Relaxed crystal structures

Na2TiO3 (C2/c), relaxed in r2SCAN+rVV10:
{"group": "C2/c", "cell": {"a": 5.568, "b": 10.837, "c": 5.297, "beta": 101.48}, "sites": [["Na", "4e", 0, 0.2519, 0.25], ["Na", "4e", 0, 0.9218, 0.25], ["Ti", "4e", 0, 0.556, 0.25], ["O", "4e", 0, 0.7196, 0.25], ["O", "8f", 0.2848, 0.9606, 0.0065]]}

NaLi3TiO4 (I4/m), relaxed in r2SCAN+rVV10:
{"group": "I4/m", "cell": {"a": 11.085, "c": 6.332}, "sites": [["Na", "2a", 0, 0, 0], ["Na", "2b", 0, 0, 0.5], ["Na", "4d", 0, 0.5, 0.25], ["Ti", "8h", 0.2723, 0.0771, 0], ["Li", "8h", 0.7774, 0.5809, 0], ["Li", "16i", 0.2256, 0.9043, 0.2622], ["O", "8h", 0.3266, 0.9233, 0], ["O", "8h", 0.4066, 0.1711, 0], ["O", "16i", 0.1816, 0.0803, 0.2398]]}

NaTiO(PO4) (P21/c), relaxed in r2SCAN+rVV10:
{"group": "P2_1/a", "cell": {"a": 7.039, "b": 8.491, "c": 6.558, "beta": 114.8}, "sites": [["Na", "4e", 0.2318, 0.4195, 0.2481], ["Ti", "4e", 0.5131, 0.2564, 0.7477], ["P", "4e", 0.7493, 0.4302, 0.2494], ["O", "4e", 0.7501, 0.3199, 0.749], ["O", "4e", 0.9025, 0.3191, 0.4287], ["O", "4e", 0.094, 0.1771, 0.0652], ["O", "4e", 0.3724, 0.4677, 0.651], ["O", "4e", 0.6265, 0.0346, 0.8449]]}

KNaTiO3 (Cmcm), relaxed in r2SCAN+rVV10:
{"group": "Cmcm", "cell": {"a": 5.768, "b": 10.822, "c": 5.46}, "sites": [["K", "4c", 0, 0.234, 0.25], ["Na", "4c", 0, 0.9243, 0.25], ["Ti", "4c", 0, 0.5539, 0.25], ["O", "4c", 0, 0.7164, 0.25], ["O", "8e", 0.2821, 0, 0]]}

Rb3Na5Ti4O12 (Cm), relaxed in r2SCAN+rVV10:
{"group": "Cm", "cell": {"a": 11.552, "b": 10.914, "c": 6.152, "beta": 117.68}, "sites": [["Rb", "2a", 0, 0, 0], ["Rb", "4b", 0.24, 0.2525, 0.9264], ["Na", "2a", 0.1567, 0, 0.5907], ["Na", "2a", 0.4946, 0, 0.9632], ["Na", "2a", 0.6553, 0, 0.6352], ["Na", "4b", 0.085, 0.2591, 0.3031], ["Ti", "2a", 0.3468, 0, 0.3286], ["Ti", "2a", 0.8371, 0, 0.376], ["Ti", "4b", 0.3979, 0.2439, 0.5655], ["O", "2a", 0.2795, 0, 0.0067], ["O", "2a", 0.7341, 0, 0.057], ["O", "4b", 0.256, 0.1262, 0.4207], ["O", "4b", 0.2733, 0.3747, 0.5172], ["O", "4b", 0.4718, 0.3736, 0.4478], ["O", "4b", 0.4804, 0.1235, 0.4512], ["O", "4b", 0.481, 0.2259, 0.8869]]}

Rb3Na5Ti4O12 (P2), relaxed in r2SCAN+rVV10:
{"group": "P2", "cell": {"a": 5.791, "b": 10.92, "c": 5.476, "beta": 96.22}, "sites": [["Na", "1a", 0, 0.24, 0], ["Rb", "1b", 0, 0.7616, 0.5], ["Rb", "1c", 0.5, 0.7289, 0], ["Rb", "1d", 0.5, 0.2597, 0.5], ["Na", "1a", 0, 0.9196, 0], ["Na", "1b", 0, 0.0716, 0.5], ["Na", "1c", 0.5, 0.4167, 0], ["Na", "1d", 0.5, 0.5702, 0.5], ["Ti", "1a", 0, 0.5444, 0], ["Ti", "1b", 0, 0.4388, 0.5], ["Ti", "1c", 0.5, 0.0487, 0], ["Ti", "1d", 0.5, 0.9434, 0.5], ["O", "1a", 0, 0.7054, 0], ["O", "1b", 0, 0.2774, 0.5], ["O", "1c", 0.5, 0.21, 0], ["O", "1d", 0.5, 0.7822, 0.5], ["O", "2e", 0.2854, 0.9753, 0.753], ["O", "2e", 0.716, 0.0157, 0.7477], ["O", "2e", 0.7853, 0.4701, 0.7552], ["O", "2e", 0.215, 0.5128, 0.7449]]}

K3Na5Ti4O12 (P1), relaxed in r2SCAN+rVV10:
{"group": "P1", "cell": {"a": 7.25, "b": 6.119, "c": 8.41, "alpha": 110.65, "beta": 93.14, "gamma": 72.18}, "sites": [["Na", "1a", 0.004, 0.49, 0.248], ["K", "1a", 0.5364, 0.4519, 0.7248], ["K", "1a", 1.0261, 0.502, 0.7379], ["K", "1a", 0.5173, 0.5076, 0.2374], ["Na", "1a", 0.1898, 0.8154, 0.0658], ["Na", "1a", 0.6961, 0.834, 0.5696], ["Na", "1a", 0.8738, 0.1374, 0.8975], ["Na", "1a", 0.3624, 0.1346, 0.3894], ["Ti", "1a", 0.3791, 0.0763, 0.8834], ["Ti", "1a", 0.8816, 0.098, 0.3815], ["Ti", "1a", 0.6882, 0.8712, 0.0807], ["Ti", "1a", 0.1793, 0.8703, 0.5767], ["O", "1a", 0.2988, 0.3994, -0.036], ["O", "1a", 0.8093, 0.4228, 0.4549], ["O", "1a", 0.7814, 0.5483, 0.012], ["O", "1a", 0.2478, 0.5458, 0.4878], ["O", "1a", 0.1912, 0.9057, 0.8213], ["O", "1a", 0.6885, 0.9378, 0.3313], ["O", "1a", 0.8733, 0.0436, 0.135], ["O", "1a", 0.3733, 0.0288, 0.6332], ["O", "1a", 0.1483, 0.921, 0.3539], ["O", "1a", 0.6531, 0.9196, 0.8572], ["O", "1a", 0.9115, 0.0535, 0.608], ["O", "1a", 0.4149, 0.0139, 0.0999]]}
